Relaxed crystal structures

ScSb3S6 (P4/mmm), relaxed in r2SCAN+rVV10:
{"group": "P4/mmm", "cell": {"a": 3.645, "c": 16.43}, "sites": [["Sc", "1a", 0, 0, 0], ["Sb", "1b", 0, 0, 0.5], ["Sb", "2h", 0.5, 0.5, 0.2457], ["S", "1c", 0.5, 0.5, 0], ["S", "1d", 0.5, 0.5, 0.5], ["S", "2g", 0, 0, 0.157], ["S", "2g", 0, 0, 0.3368]]}

ScSb3S6 (C2/m), relaxed in r2SCAN+rVV10:
{"group": "C2/m", "cell": {"a": 6.636, "b": 11.556, "c": 12.641, "beta": 100.04}, "sites": [["Sc", "4g", 0, 0.3357, 0], ["S", "4i", 0.686, 0, 0.1164], ["S", "8j", 0.2175, 0.1808, 0.1189], ["Sb", "4i", 0.4139, 0, 0.2717], ["Sb", "8j", 0.4206, 0.335, 0.2657], ["S", "4i", 0.1353, 0, 0.3917], ["S", "8j", 0.1234, 0.3325, 0.3794]]}

ScSb3S6 (P21/m), relaxed in r2SCAN+rVV10:
{"group": "P2_1/m", "cell": {"a": 11.766, "b": 3.808, "c": 10.893, "beta": 88.6}, "sites": [["Sc", "2e", 0.6314, 0.75, 0.4711], ["S", "2e", 0.4344, 0.75, 0.3829], ["S", "2e", 0.6968, 0.25, 0.3242], ["Sb", "2e", 0.5309, 0.25, 0.1858], ["S", "2e", 0.6135, 0.75, 0.0581], ["Sb", "2e", 0.0643, 0.75, 0.3208], ["Sb", "2e", 0.1437, 0.25, 0.0133], ["S", "2e", 0.1521, 0.25, 0.4455], ["S", "2e", 0.2224, 0.75, 0.1634], ["S", "2e", 0.9617, 0.25, 0.1412]]}

ScSb3S6 (Cmc21), relaxed in r2SCAN+rVV10:
{"group": "Cmc2_1", "cell": {"a": 3.806, "b": 22.428, "c": 11.121}, "sites": [["Sc", "4a", 0, 0.9468, 0.471], ["S", "4a", 0, 0.8486, 0.3641], ["S", "4a", 0, 0.4864, 0.3366], ["Sb", "4a", 0, 0.4011, 0.1942], ["S", "4a", 0, 0.9478, 0.0684], ["Sb", "4a", 0, 0.3042, 0.5293], ["S", "4a", 0, 0.4065, 0.6127], ["S", "4a", 0, 0.7775, 0.6893], ["Sb", "4a", 0, 0.8665, 0.8302], ["S", "4a", 0, 0.3195, 0.9459]]}

ScSb3S6 (P21/m), relaxed in r2SCAN+rVV10:
{"group": "P2_1/m", "cell": {"a": 22.419, "b": 3.8, "c": 11.194, "beta": 90.5}, "sites": [["Sc", "2e", 0.8259, 0.75, 0.4763], ["S", "2e", 0.7279, 0.75, 0.3691], ["S", "2e", 0.8649, 0.25, 0.3431], ["Sb", "2e", 0.7802, 0.25, 0.1997], ["S", "2e", 0.8249, 0.75, 0.0723], ["Sb", "2e", 0.6837, 0.25, 0.531], ["S", "2e", 0.7861, 0.25, 0.6173], ["S", "2e", 0.6559, 0.75, 0.6906], ["Sb", "2e", 0.7439, 0.75, 0.8337], ["S", "2e", 0.6963, 0.25, 0.9463], ["Sc", "2e", 0.9314, 0.75, 0.9819], ["S", "2e", 0.895, 0.25, 0.8392], ["Sb", "2e", 0.9779, 0.25, 0.6954], ["S", "2e", 0.9347, 0.75, 0.5689], ["S", "2e", 0.0313, 0.75, 0.8802], ["Sb", "2e", 0.5759, 0.75, 0.0377], ["S", "2e", 0.475, 0.75, 0.1228], ["S", "2e", 0.6052, 0.25, 0.1937], ["Sb", "2e", 0.5148, 0.25, 0.3277], ["S", "2e", 0.5637, 0.75, 0.4429]]}

ScSb3S6 (P21/m), relaxed in r2SCAN+rVV10:
{"group": "P2_1/m", "cell": {"a": 11.554, "b": 3.798, "c": 12.439, "beta": 113.69}, "sites": [["Sc", "2e", 1.0102, 0.25, 0.1201], ["S", "2e", 0.136, 0.75, 0.0939], ["S", "2e", 0.1149, 0.25, 0.351], ["S", "2e", 0.8577, 0.75, 0.1545], ["Sb", "2e", 0.9719, 0.75, 0.3686], ["S", "2e", 0.7735, 0.25, 0.3581], ["Sb", "2e", 0.6504, 0.25, 0.1488], ["S", "2e", 0.5054, 0.75, 0.1677], ["Sb", "2e", 0.5789, 0.75, 0.4012], ["S", "2e", 0.4217, 0.25, 0.3614]]}

ScSb3S6 (Pnma), relaxed in r2SCAN+rVV10:
{"group": "Pnma", "cell": {"a": 11.504, "b": 11.512, "c": 14.247}, "sites": [["Sc", "8d", 0.3202, 0.5812, 0.3344], ["Sb", "4c", 0.1346, 0.25, 0.0671], ["Sb", "8d", 0.1468, 0.583, 0.054], ["Sb", "4c", 0.0269, 0.75, 0.3918], ["Sb", "8d", 0.0555, 0.4062, 0.3817], ["S", "4c", 0.1895, 0.75, 0.2761], ["S", "8d", 0.1963, 0.428, 0.2598], ["S", "4c", 0.4402, 0.25, 0.1913], ["S", "8d", 0.4222, 0.5826, 0.176], ["S", "4c", 0.2151, 0.25, 0.4888], ["S", "8d", 0.2253, 0.586, 0.4976], ["S", "4c", 0.4544, 0.75, 0.4059], ["S", "8d", 0.4604, 0.4225, 0.4018]]}

Sb2S3 (Cmc21), relaxed in r2SCAN+rVV10:
{"group": "Cmc2_1", "cell": {"a": 3.851, "b": 23.72, "c": 11.106}, "sites": [["Sb", "4a", 0, 0.9399, 0.471], ["S", "4a", 0, 0.8447, 0.3798], ["S", "4a", 0, 0.4729, 0.3196], ["Sb", "4a", 0, 0.3877, 0.1785], ["S", "4a", 0, 0.9333, 0.0655], ["Sb", "4a", 0, 0.2979, 0.5406], ["S", "4a", 0, 0.3926, 0.6322], ["S", "4a", 0, 0.7711, 0.6991], ["Sb", "4a", 0, 0.8574, 0.832], ["S", "4a", 0, 0.3124, 0.9486]]}

ScSb3S6 (Pnma), relaxed in r2SCAN+rVV10:
{"group": "Pnma", "cell": {"a": 11.179, "b": 3.789, "c": 22.322}, "sites": [["Sc", "4c", 0.0169, 0.25, 0.1963], ["S", "4c", 0.904, 0.25, 0.0989], ["S", "4c", 0.8804, 0.75, 0.2351], ["Sb", "4c", 0.748, 0.75, 0.1458], ["S", "4c", 0.6122, 0.25, 0.1968], ["Sb", "4c", 0.1022, 0.75, 0.0534], ["S", "4c", 0.1606, 0.75, 0.1591], ["S", "4c", 0.2481, 0.25, 0.0293], ["Sb", "4c", 0.4067, 0.25, 0.1258], ["S", "4c", 0.4966, 0.75, 0.0681]]}

ScSb3S6 (Pbam), relaxed in r2SCAN+rVV10:
{"group": "Pbam", "cell": {"a": 11.18, "b": 22.114, "c": 3.798}, "sites": [["Sc", "4g", 0.0572, 0.1925, 0], ["S", "4g", 0.9522, 0.0929, 0], ["S", "4h", 0.926, 0.2346, 0.5], ["Sb", "4h", 0.7806, 0.1492, 0.5], ["S", "4g", 0.6591, 0.2001, 0], ["Sb", "4h", 0.1351, 0.0511, 0.5], ["S", "4h", 0.2017, 0.1565, 0.5], ["S", "4g", 0.29, 0.0282, 0], ["Sb", "4g", 0.4315, 0.1233, 0], ["S", "4h", 0.5401, 0.0742, 0.5]]}

ScSb3S6 (Cmc21), relaxed in r2SCAN:
{"group": "Cmc2_1", "cell": {"a": 3.812, "b": 23.081, "c": 11.263}, "sites": [["Sc", "4a", 0, 0.9473, 0.471], ["S", "4a", 0, 0.8521, 0.3649], ["S", "4a", 0, 0.4863, 0.3377], ["Sb", "4a", 0, 0.4053, 0.1942], ["S", "4a", 0, 0.9494, 0.0693], ["Sb", "4a", 0, 0.3091, 0.5266], ["S", "4a", 0, 0.4078, 0.6107], ["S", "4a", 0, 0.7809, 0.6845], ["Sb", "4a", 0, 0.8641, 0.8293], ["S", "4a", 0, 0.3192, 0.9437]]}

ScSb3S6 (P21/m), relaxed in r2SCAN:
{"group": "P2_1/m", "cell": {"a": 12.103, "b": 3.811, "c": 11.045, "beta": 89.5}, "sites": [["Sc", "2e", 0.6263, 0.75, 0.4734], ["S", "2e", 0.4355, 0.75, 0.3831], ["S", "2e", 0.6926, 0.25, 0.3295], ["Sb", "2e", 0.5362, 0.25, 0.1851], ["S", "2e", 0.6161, 0.75, 0.061], ["Sb", "2e", 0.0737, 0.75, 0.3204], ["Sb", "2e", 0.1403, 0.25, 0.0128], ["S", "2e", 0.1593, 0.25, 0.4422], ["S", "2e", 0.22, 0.75, 0.1616], ["S", "2e", 0.966, 0.25, 0.137]]}

ScSb3S6 (Pmn21), relaxed in r2SCAN+rVV10:
{"group": "Pmn2_1", "cell": {"a": 3.679, "b": 11.205, "c": 11.318}, "sites": [["Sc", "2a", 0, 0.9283, 0.48], ["S", "2a", 0, 0.7153, 0.3632], ["S", "2a", 0, 0.0321, 0.8178], ["Sb", "2a", 0, 0.2234, 0.7145], ["S", "2a", 0, 0.8989, 0.0508], ["Sb", "2a", 0, 0.3947, 0.0566], ["S", "2a", 0, 0.1812, 0.109], ["S", "2a", 0, 0.5536, 0.7002], ["Sb", "2a", 0, 0.7543, 0.863], ["S", "2a", 0, 0.3673, 0.4485]]}

ScSb3S6 (C2/m), relaxed in r2SCAN+rVV10:
{"group": "C2/m", "cell": {"a": 20.591, "b": 3.77, "c": 15.576, "beta": 127.81}, "sites": [["Sc", "4i", 0.2004, 0, 0.3761], ["Sb", "4i", 0.1084, 0, 0.5646], ["Sb", "4i", 0.2191, 0, 0.0844], ["Sb", "4i", 0.4739, 0, 0.1779], ["S", "4i", 0.0589, 0, 0.1806], ["S", "4i", 0.168, 0, 0.8929], ["S", "4i", 0.2591, 0, 0.6997], ["S", "4i", 0.3442, 0, 0.5581], ["S", "4i", 0.3933, 0, 0.9769], ["S", "4i", 0.4103, 0, 0.3454]]}
